Relaxed structures from a DFT study of cyclo[C(C(CH2)2)CHCHC(CH3)CHCH] adsorbed on Ru(10-15)

They can include metastable forms and reference structures, such as a clean host or a free molecule. Learned potentials proposed many of the starting structures, and made any amorphous part.

A slab (C10H11Ru100), relaxed in rev-vdW-DF2 with the first 50 atoms held:
121
Lattice="14.2115 0 0 -6.4626 11.9131 0 0 0 25" pbc="T T F"
Ru 7.378 0.919 6
Ru 6.086 3.301 6
Ru 4.793 5.684 6
Ru 3.501 8.067 6
Ru 2.208 10.449 6
Ru 0.273 0.148 6.134
Ru -1.02 2.53 6.134
Ru -2.312 4.913 6.134
Ru -3.605 7.296 6.134
Ru -4.897 9.678 6.134
Ru 4.793 1.058 6.803
Ru 3.501 3.441 6.803
Ru 2.208 5.824 6.803
Ru 0.916 8.206 6.803
Ru -0.377 10.589 6.803
Ru 11.899 0.287 6.937
Ru 10.607 2.67 6.937
Ru 9.314 5.053 6.937
Ru 8.022 7.435 6.937
Ru 6.729 9.818 6.937
Ru 2.208 1.198 7.607
Ru 0.916 3.581 7.607
Ru -0.377 5.963 7.607
Ru -1.669 8.346 7.607
Ru -2.962 10.729 7.607
Ru 9.314 0.427 7.741
Ru 8.022 2.81 7.741
Ru 6.729 5.192 7.741
Ru 5.437 7.575 7.741
Ru 4.144 9.957 7.741
Ru -0.377 1.338 8.411
Ru -1.669 3.72 8.411
Ru -2.962 6.103 8.411
Ru -4.254 8.485 8.411
Ru -5.547 10.868 8.411
Ru 6.729 0.567 8.544
Ru 5.437 2.949 8.544
Ru 4.144 5.332 8.544
Ru 2.852 7.714 8.544
Ru 1.559 10.097 8.544
Ru 11.25 1.477 9.214
Ru 9.957 3.86 9.214
Ru 8.665 6.242 9.214
Ru 7.372 8.625 9.214
Ru 6.08 11.008 9.214
Ru 4.144 0.706 9.348
Ru 2.852 3.089 9.348
Ru 1.559 5.471 9.348
Ru 0.267 7.854 9.348
Ru -1.026 10.237 9.348
Ru 8.661 1.619 10.016
Ru 7.373 4.006 10.004
Ru 6.092 6.389 10.007
Ru 4.793 8.762 10.004
Ru 3.494 11.144 10.016
Ru 1.569 0.846 10.118
Ru 0.276 3.232 10.115
Ru -1.019 5.618 10.118
Ru -2.312 7.996 10.12
Ru -3.604 10.379 10.12
Ru 6.076 1.759 10.806
Ru 4.786 4.144 10.799
Ru 3.497 6.52 10.798
Ru 2.203 8.904 10.806
Ru 0.907 11.286 10.779
Ru 13.179 0.977 10.933
Ru 11.881 3.367 10.934
Ru 10.589 5.743 10.935
Ru 9.296 8.127 10.94
Ru 8.003 10.512 10.934
Ru -0.407 9.025 11.64
Ru -1.704 11.418 11.639
Ru 10.594 1.121 11.687
Ru 3.472 1.882 11.659
Ru 9.293 3.517 11.703
Ru 2.178 4.267 11.654
Ru 8.002 5.88 11.744
Ru 0.886 6.652 11.66
Ru 6.707 8.266 11.743
Ru 5.43 10.637 11.703
Ru 0.894 2.026 12.329
Ru -0.403 4.414 12.329
Ru -1.725 6.769 12.345
Ru -3.006 9.165 12.337
Ru -4.315 11.546 12.344
Ru 7.999 1.298 12.526
Ru 6.665 3.658 12.463
Ru 5.392 6.01 12.475
Ru 4.115 8.361 12.463
Ru 2.863 10.765 12.525
Ru 12.535 2.175 13.145
Ru 11.312 4.57 13.119
Ru 9.995 6.958 13.086
Ru 8.695 9.352 13.086
Ru 7.413 11.757 13.118
Ru 5.43 1.467 13.242
Ru 4.189 3.815 13.233
Ru 2.898 6.194 13.233
Ru 1.607 8.515 13.24
Ru 0.246 10.926 13.236
C 10.03 0.819 14.553
C 8.774 1.544 14.575
C 3.49 11.284 14.575
C 11.309 1.513 14.78
H 8.793 2.61 14.799
H 4.395 10.719 14.799
C 12.587 0.802 14.94
C 7.532 0.856 14.869
C 11.411 2.972 14.939
C 2.238 10.618 14.87
H 10.458 3.529 15.021
H 6.072 11.613 15.023
C 1.024 11.351 15.167
H 6.729 1.483 15.295
H 2.327 9.602 15.295
H 13.275 1.227 15.678
H 12.142 3.317 15.678
H -0.082 9.734 16.089
H -0.941 11.293 16.077
C 0.048 10.822 16.19
H 0.406 11.028 17.216

A slab (C10H11Ru100), relaxed in rev-vdW-DF2 with the first 50 atoms held:
121
Lattice="14.2115 0 0 -6.4626 11.9131 0 0 0 25" pbc="T T F"
Ru 7.378 0.919 6
Ru 6.086 3.301 6
Ru 4.793 5.684 6
Ru 3.501 8.067 6
Ru 2.208 10.449 6
Ru 0.273 0.148 6.134
Ru -1.02 2.53 6.134
Ru -2.312 4.913 6.134
Ru -3.605 7.296 6.134
Ru -4.897 9.678 6.134
Ru 4.793 1.058 6.803
Ru 3.501 3.441 6.803
Ru 2.208 5.824 6.803
Ru 0.916 8.206 6.803
Ru -0.377 10.589 6.803
Ru 11.899 0.287 6.937
Ru 10.607 2.67 6.937
Ru 9.314 5.053 6.937
Ru 8.022 7.435 6.937
Ru 6.729 9.818 6.937
Ru 2.208 1.198 7.607
Ru 0.916 3.581 7.607
Ru -0.377 5.963 7.607
Ru -1.669 8.346 7.607
Ru -2.962 10.729 7.607
Ru 9.314 0.427 7.741
Ru 8.022 2.81 7.741
Ru 6.729 5.192 7.741
Ru 5.437 7.575 7.741
Ru 4.144 9.957 7.741
Ru -0.377 1.338 8.411
Ru -1.669 3.72 8.411
Ru -2.962 6.103 8.411
Ru -4.254 8.485 8.411
Ru -5.547 10.868 8.411
Ru 6.729 0.567 8.544
Ru 5.437 2.949 8.544
Ru 4.144 5.332 8.544
Ru 2.852 7.714 8.544
Ru 1.559 10.097 8.544
Ru 11.25 1.477 9.214
Ru 9.957 3.86 9.214
Ru 8.665 6.242 9.214
Ru 7.372 8.625 9.214
Ru 6.08 11.008 9.214
Ru 4.144 0.706 9.348
Ru 2.852 3.089 9.348
Ru 1.559 5.471 9.348
Ru 0.267 7.854 9.348
Ru -1.026 10.237 9.348
Ru 8.675 1.619 10.015
Ru 7.379 4.003 10.018
Ru 6.087 6.386 10.018
Ru 4.795 8.771 10.015
Ru 3.498 11.15 10.006
Ru 1.56 0.845 10.133
Ru 0.268 3.228 10.132
Ru -1.018 5.614 10.124
Ru -2.308 7.999 10.115
Ru -3.602 10.38 10.124
Ru 6.076 1.754 10.797
Ru 4.774 4.134 10.796
Ru 3.489 6.522 10.798
Ru 2.2 8.908 10.799
Ru 0.911 11.286 10.799
Ru 13.172 0.978 10.901
Ru 11.874 3.368 10.923
Ru 10.579 5.745 10.931
Ru 9.292 8.118 10.931
Ru 8.007 10.5 10.922
Ru 3.478 1.89 11.6
Ru 2.186 4.271 11.6
Ru 0.891 6.644 11.649
Ru -1.7 11.421 11.649
Ru 9.286 3.499 11.745
Ru 6.703 8.26 11.744
Ru -0.405 9.033 11.658
Ru 10.594 1.112 11.753
Ru 7.987 5.873 11.752
Ru 5.417 10.655 11.753
Ru -0.437 4.434 12.338
Ru -1.715 6.778 12.332
Ru -3.01 9.165 12.332
Ru -4.277 11.517 12.338
Ru 0.919 2.042 12.417
Ru 7.956 1.242 12.479
Ru 6.688 3.623 12.471
Ru 5.39 6.015 12.471
Ru 4.085 8.379 12.479
Ru 2.796 10.77 12.48
Ru 12.507 2.187 13.092
Ru 11.259 4.614 13.076
Ru 10.008 6.972 13.087
Ru 8.713 9.304 13.076
Ru 7.361 11.673 13.092
Ru 1.606 8.576 13.231
Ru 0.309 10.966 13.231
Ru 5.488 1.407 13.26
Ru 4.137 3.785 13.319
Ru 2.878 6.217 13.26
C 1.504 2.355 14.537
C 1.405 0.907 14.614
C 0.233 3.056 14.618
H 2.336 0.337 14.722
H 0.258 4.148 14.73
C 2.787 3.054 14.829
H 4.037 1.252 15.016
C 4.061 2.361 15.016
C 2.897 4.501 15.011
H 1.952 5.083 15.008
C 0.208 0.239 15.089
C -0.977 2.41 15.092
C 13.196 0.98 15.258
H 12.505 3.024 15.632
H 8.079 11.205 15.627
H 11.095 0.84 15.752
H 4.719 2.755 15.799
H 3.583 4.842 15.795
H 5.486 11.198 15.757
C 12.046 0.351 16.001
H 12.207 0.443 17.09

A slab (C10H11Ru100), relaxed in rev-vdW-DF2 with the first 50 atoms held:
121
Lattice="14.2115 0 0 -6.4626 11.9131 0 0 0 25" pbc="T T F"
Ru 7.378 0.919 6
Ru 6.086 3.301 6
Ru 4.793 5.684 6
Ru 3.501 8.067 6
Ru 2.208 10.449 6
Ru 0.273 0.148 6.134
Ru -1.02 2.53 6.134
Ru -2.312 4.913 6.134
Ru -3.605 7.296 6.134
Ru -4.897 9.678 6.134
Ru 4.793 1.058 6.803
Ru 3.501 3.441 6.803
Ru 2.208 5.824 6.803
Ru 0.916 8.206 6.803
Ru -0.377 10.589 6.803
Ru 11.899 0.287 6.937
Ru 10.607 2.67 6.937
Ru 9.314 5.053 6.937
Ru 8.022 7.435 6.937
Ru 6.729 9.818 6.937
Ru 2.208 1.198 7.607
Ru 0.916 3.581 7.607
Ru -0.377 5.963 7.607
Ru -1.669 8.346 7.607
Ru -2.962 10.729 7.607
Ru 9.314 0.427 7.741
Ru 8.022 2.81 7.741
Ru 6.729 5.192 7.741
Ru 5.437 7.575 7.741
Ru 4.144 9.957 7.741
Ru -0.377 1.338 8.411
Ru -1.669 3.72 8.411
Ru -2.962 6.103 8.411
Ru -4.254 8.485 8.411
Ru -5.547 10.868 8.411
Ru 6.729 0.567 8.544
Ru 5.437 2.949 8.544
Ru 4.144 5.332 8.544
Ru 2.852 7.714 8.544
Ru 1.559 10.097 8.544
Ru 11.25 1.477 9.214
Ru 9.957 3.86 9.214
Ru 8.665 6.242 9.214
Ru 7.372 8.625 9.214
Ru 6.08 11.008 9.214
Ru 4.144 0.706 9.348
Ru 2.852 3.089 9.348
Ru 1.559 5.471 9.348
Ru 0.267 7.854 9.348
Ru -1.026 10.237 9.348
Ru 8.675 1.62 10.013
Ru 7.373 4 10.003
Ru 6.084 6.387 10.01
Ru 4.795 8.774 10.012
Ru 3.506 11.154 10.014
Ru 1.572 0.85 10.122
Ru 0.278 3.235 10.123
Ru -1.012 5.611 10.119
Ru -2.305 8 10.13
Ru -3.602 10.38 10.121
Ru 6.078 1.759 10.795
Ru 4.788 4.141 10.796
Ru 3.497 6.522 10.796
Ru 2.204 8.905 10.797
Ru 0.911 11.292 10.796
Ru 13.169 0.978 10.938
Ru 10.604 5.736 10.92
Ru 11.875 3.374 10.954
Ru 9.293 8.142 10.951
Ru 8.004 10.498 10.957
Ru 2.184 4.269 11.648
Ru 0.895 6.65 11.647
Ru -0.395 9.036 11.645
Ru -1.693 11.421 11.647
Ru 10.585 1.119 11.741
Ru 3.474 1.887 11.65
Ru 9.289 3.486 11.72
Ru 7.985 5.881 11.704
Ru 6.701 8.262 11.729
Ru 5.412 10.651 11.743
Ru 0.869 2.009 12.333
Ru -0.389 4.387 12.33
Ru -1.666 6.79 12.313
Ru -2.96 9.19 12.315
Ru -4.296 11.586 12.33
Ru 7.967 1.242 12.472
Ru 6.668 3.62 12.471
Ru 5.38 6.001 12.472
Ru 4.09 8.387 12.473
Ru 2.796 10.771 12.474
Ru 12.598 2.184 13.092
Ru 10.016 6.946 13.08
Ru 7.393 11.755 13.087
Ru 5.486 1.429 13.236
Ru 4.192 3.817 13.236
Ru 11.297 4.588 13.175
Ru 2.897 6.201 13.235
Ru 1.605 8.583 13.236
Ru 8.728 9.36 13.184
Ru 0.314 10.959 13.234
H 7.944 5.897 14.77
C 9.033 5.897 14.833
H 6.992 7.734 14.837
H 9.056 3.715 14.896
C 9.69 4.605 14.908
C 7.65 8.595 14.96
C -3.047 6.983 15.081
C -4.44 9.669 15.129
C -2.393 5.678 15.166
C 9.736 7.108 15.179
H -2.416 7.86 15.227
C 9.057 8.425 15.197
H -3.349 9.691 15.172
C 11.05 4.484 15.329
H -1.329 5.664 15.416
H 7.161 9.468 15.402
H 11.058 2.348 15.636
H -4.914 10.552 15.564
H -1.548 3.134 15.824
C 11.58 3.249 15.999
H 11.426 3.304 17.091

A slab (C10H11Ru100), relaxed in rev-vdW-DF2 with the first 50 atoms held:
121
Lattice="14.2115 0 0 -6.4626 11.9131 0 0 0 25" pbc="T T F"
Ru 7.378 0.919 6
Ru 6.086 3.301 6
Ru 4.793 5.684 6
Ru 3.501 8.067 6
Ru 2.208 10.449 6
Ru 0.273 0.148 6.134
Ru -1.02 2.53 6.134
Ru -2.312 4.913 6.134
Ru -3.605 7.296 6.134
Ru -4.897 9.678 6.134
Ru 4.793 1.058 6.803
Ru 3.501 3.441 6.803
Ru 2.208 5.824 6.803
Ru 0.916 8.206 6.803
Ru -0.377 10.589 6.803
Ru 11.899 0.287 6.937
Ru 10.607 2.67 6.937
Ru 9.314 5.053 6.937
Ru 8.022 7.435 6.937
Ru 6.729 9.818 6.937
Ru 2.208 1.198 7.607
Ru 0.916 3.581 7.607
Ru -0.377 5.963 7.607
Ru -1.669 8.346 7.607
Ru -2.962 10.729 7.607
Ru 9.314 0.427 7.741
Ru 8.022 2.81 7.741
Ru 6.729 5.192 7.741
Ru 5.437 7.575 7.741
Ru 4.144 9.957 7.741
Ru -0.377 1.338 8.411
Ru -1.669 3.72 8.411
Ru -2.962 6.103 8.411
Ru -4.254 8.485 8.411
Ru -5.547 10.868 8.411
Ru 6.729 0.567 8.544
Ru 5.437 2.949 8.544
Ru 4.144 5.332 8.544
Ru 2.852 7.714 8.544
Ru 1.559 10.097 8.544
Ru 11.25 1.477 9.214
Ru 9.957 3.86 9.214
Ru 8.665 6.242 9.214
Ru 7.372 8.625 9.214
Ru 6.08 11.008 9.214
Ru 4.144 0.706 9.348
Ru 2.852 3.089 9.348
Ru 1.559 5.471 9.348
Ru 0.267 7.854 9.348
Ru -1.026 10.237 9.348
Ru 8.661 1.621 10.019
Ru 7.378 4.002 10.006
Ru 6.093 6.388 10.009
Ru 4.793 8.756 9.998
Ru 3.494 11.148 10.004
Ru 1.567 0.848 10.121
Ru 0.276 3.233 10.116
Ru -1.021 5.621 10.115
Ru -2.312 7.999 10.114
Ru -3.606 10.385 10.12
Ru 6.075 1.759 10.798
Ru 4.784 4.142 10.8
Ru 3.497 6.519 10.8
Ru 2.203 8.905 10.806
Ru 0.905 11.292 10.784
Ru 13.185 0.972 10.912
Ru 11.889 3.359 10.943
Ru 10.588 5.75 10.939
Ru 9.297 8.126 10.935
Ru 8.005 10.509 10.941
Ru -0.408 9.024 11.641
Ru -1.696 11.418 11.638
Ru 10.604 1.121 11.687
Ru 3.47 1.883 11.665
Ru 9.299 3.517 11.719
Ru 2.18 4.269 11.651
Ru 8 5.88 11.749
Ru 0.888 6.653 11.656
Ru 6.71 8.269 11.739
Ru 5.437 10.64 11.689
Ru 0.858 2.025 12.338
Ru -0.409 4.423 12.331
Ru -1.717 6.788 12.338
Ru -3.002 9.175 12.331
Ru -4.313 11.544 12.355
Ru 6.675 3.651 12.463
Ru 5.393 6.006 12.475
Ru 4.112 8.358 12.461
Ru 2.867 10.757 12.49
Ru 8.011 1.282 12.558
Ru 12.529 2.216 13.133
Ru 11.297 4.601 13.09
Ru 9.994 6.975 13.087
Ru 8.712 9.326 13.092
Ru 7.383 11.79 13.124
Ru 5.433 1.463 13.229
Ru 4.193 3.815 13.234
Ru 2.896 6.196 13.233
Ru 1.6 8.521 13.245
Ru 0.265 10.924 13.252
C 10.155 0.467 14.528
C 9.03 1.402 14.527
C 3.368 10.979 14.615
H 9.241 2.459 14.682
C 11.544 0.919 14.773
C 7.708 0.946 14.88
H 4.16 10.278 14.877
C 2.016 10.531 14.925
C 6.189 11.859 14.904
H 5.906 10.813 15.073
C 11.819 2.293 15.154
C 0.954 11.47 15.197
H 7.021 1.701 15.287
H 10.99 2.955 15.418
H 1.949 9.538 15.407
H 13.403 0.265 15.645
H 12.704 2.454 15.78
H -0.467 10.095 16.087
H -0.991 11.796 16.088
C -0.119 11.134 16.204
H 0.264 11.246 17.234
